Relaxed structures from a DFT study of interstitial H inside the layer in free-standing monolayer 2H-WS2

They can include metastable forms and reference structures, such as a clean host or a free molecule. Learned potentials proposed many of the starting structures, and made any amorphous part.

A slab (HS72W36, charge -1, net moment 2 μB), relaxed in r2SCAN+rVV10:
109
Lattice="19.0199 0 0 -9.5099 16.4717 0 0 0 19" pbc="T T F"
S 0.017 1.84 7.937
S 3.176 1.83 7.94
S 6.341 1.829 7.939
S 9.506 1.829 7.939
S 12.67 1.831 7.94
S 15.828 1.843 7.937
S -1.586 4.61 7.908
S 1.587 4.582 7.94
S 4.754 4.577 7.939
S 7.923 4.577 7.939
S 11.092 4.577 7.939
S 14.26 4.583 7.94
S -3.172 7.326 7.941
S 0 7.326 7.941
S 3.168 7.324 7.939
S 6.339 7.322 7.939
S 9.508 7.322 7.939
S 12.679 7.325 7.939
S -4.753 10.068 7.936
S -1.586 10.069 7.939
S 1.582 10.068 7.936
S 4.751 10.066 7.939
S 7.924 10.066 7.939
S 11.096 10.066 7.939
S -6.337 12.808 7.941
S -3.168 12.811 7.938
S -0.003 12.811 7.938
S 3.166 12.809 7.941
S 6.335 12.807 7.94
S 9.513 12.807 7.94
S -7.893 15.538 7.904
S 4.724 15.541 7.908
S 7.924 15.539 7.937
S -4.75 15.556 7.941
S -1.586 15.555 7.936
S 1.579 15.556 7.941
H 17.435 0.918 9.501
W 4.758 2.747 9.5
W 7.923 2.747 9.5
W 11.089 2.748 9.5
W -1.588 2.837 9.5
W 1.599 2.754 9.5
W 14.247 2.756 9.5
W -3.162 5.494 9.5
W -0.011 5.493 9.5
W 3.172 5.494 9.5
W 6.338 5.491 9.5
W 9.508 5.492 9.5
W 12.674 5.495 9.5
W -4.756 8.245 9.5
W -1.586 8.241 9.5
W 1.584 8.245 9.5
W 4.755 8.236 9.5
W 7.924 8.237 9.5
W 11.093 8.236 9.5
W -6.334 10.977 9.5
W -3.172 10.981 9.5
W 0.001 10.981 9.5
W 3.162 10.978 9.5
W 6.338 10.978 9.5
W 9.51 10.978 9.5
W -7.918 13.735 9.5
W -4.751 13.724 9.5
W -1.586 13.729 9.5
W 1.58 13.725 9.5
W 4.747 13.735 9.5
W 7.924 13.711 9.5
W -9.423 16.422 9.5
W 6.258 16.428 9.5
W -6.344 16.461 9.5
W -3.163 16.469 9.5
W -0.008 16.468 9.5
W 3.171 16.463 9.5
S 0.016 1.84 11.064
S 3.176 1.83 11.06
S 6.341 1.829 11.061
S 9.506 1.829 11.061
S 12.67 1.831 11.061
S 15.828 1.842 11.064
S -1.587 4.61 11.093
S 1.587 4.582 11.06
S 4.755 4.577 11.061
S 7.923 4.577 11.061
S 11.092 4.577 11.061
S 14.26 4.584 11.06
S -3.172 7.326 11.06
S 0 7.326 11.06
S 3.168 7.324 11.061
S 6.339 7.322 11.061
S 9.508 7.322 11.061
S 12.679 7.325 11.061
S -4.754 10.068 11.064
S -1.586 10.069 11.062
S 1.582 10.068 11.064
S 4.751 10.066 11.061
S 7.924 10.066 11.061
S 11.096 10.066 11.061
S -6.337 12.808 11.059
S -3.169 12.811 11.062
S -0.003 12.811 11.062
S 3.166 12.809 11.059
S 6.335 12.807 11.06
S 9.513 12.807 11.06
S -7.893 15.538 11.096
S 4.724 15.541 11.093
S 7.925 15.539 11.063
S -4.75 15.556 11.059
S -1.586 15.555 11.064
S 1.579 15.556 11.06

A slab (HS72W36, charge -1, net moment 2 μB), relaxed in rev-vdW-DF2:
109
Lattice="19.0394 0 0 -9.5197 16.4886 0 0 0 19" pbc="T T F"
S 0.017 1.842 7.923
S 3.18 1.833 7.926
S 6.349 1.83 7.926
S 9.518 1.83 7.926
S 12.687 1.833 7.926
S 15.85 1.842 7.923
S -1.586 4.613 7.89
S 1.591 4.586 7.926
S 4.76 4.58 7.925
S 7.933 4.581 7.927
S 11.107 4.581 7.925
S 14.276 4.586 7.926
S -3.173 7.33 7.928
S 0.001 7.33 7.928
S 3.172 7.332 7.927
S 6.347 7.329 7.927
S 9.52 7.329 7.927
S 12.695 7.332 7.927
S -4.758 10.078 7.922
S -1.586 10.078 7.926
S 1.586 10.077 7.922
S 4.757 10.076 7.926
S 7.933 10.077 7.925
S 11.11 10.076 7.926
S -6.345 12.824 7.928
S -3.171 12.824 7.926
S -0.001 12.824 7.926
S 3.173 12.824 7.928
S 6.345 12.819 7.926
S 9.523 12.819 7.926
S -7.904 15.556 7.889
S -4.758 15.573 7.928
S -1.586 15.571 7.922
S 1.585 15.573 7.928
S 4.731 15.556 7.888
S 7.933 15.555 7.923
H 17.455 0.916 9.498
W 7.933 2.749 9.5
W -1.586 2.842 9.5
W 1.601 2.757 9.5
W 4.764 2.75 9.5
W 11.103 2.75 9.5
W 14.266 2.756 9.5
W -3.161 5.494 9.5
W -0.011 5.494 9.5
W 3.177 5.499 9.5
W 6.345 5.495 9.5
W 9.522 5.495 9.5
W 12.69 5.499 9.5
W -1.586 8.248 9.5
W 4.761 8.244 9.5
W 7.933 8.247 9.5
W 11.106 8.244 9.5
W -4.759 8.253 9.5
W 1.586 8.253 9.5
W -6.339 10.989 9.5
W -3.177 10.991 9.5
W 0.004 10.991 9.5
W 3.166 10.989 9.5
W 6.346 10.989 9.5
W 9.52 10.989 9.5
W -4.757 13.739 9.5
W -1.586 13.745 9.5
W 1.584 13.739 9.5
W 7.933 13.725 9.5
W -7.929 13.753 9.5
W 4.757 13.753 9.5
W -9.437 16.442 9.5
W 6.264 16.441 9.5
W -6.354 16.48 9.5
W -3.166 16.484 9.5
W -0.007 16.484 9.5
W 3.182 16.48 9.5
S 0.017 1.842 11.077
S 3.18 1.833 11.075
S 6.349 1.83 11.074
S 9.518 1.83 11.074
S 12.687 1.833 11.075
S 15.85 1.841 11.077
S -1.586 4.613 11.111
S 1.591 4.586 11.075
S 4.76 4.58 11.075
S 7.933 4.581 11.074
S 11.107 4.58 11.075
S 14.276 4.586 11.075
S -3.173 7.33 11.073
S 0.001 7.33 11.072
S 3.172 7.332 11.074
S 6.347 7.329 11.074
S 9.52 7.329 11.074
S 12.695 7.332 11.074
S -4.758 10.078 11.079
S -1.586 10.078 11.074
S 1.586 10.078 11.079
S 4.757 10.077 11.074
S 7.933 10.077 11.075
S 11.11 10.077 11.074
S -6.345 12.824 11.072
S -3.171 12.824 11.074
S -0.001 12.824 11.074
S 3.173 12.824 11.072
S 6.345 12.819 11.074
S 9.523 12.819 11.075
S -7.904 15.556 11.111
S -4.758 15.573 11.072
S -1.586 15.571 11.079
S 1.585 15.573 11.072
S 4.731 15.556 11.112
S 7.933 15.555 11.077
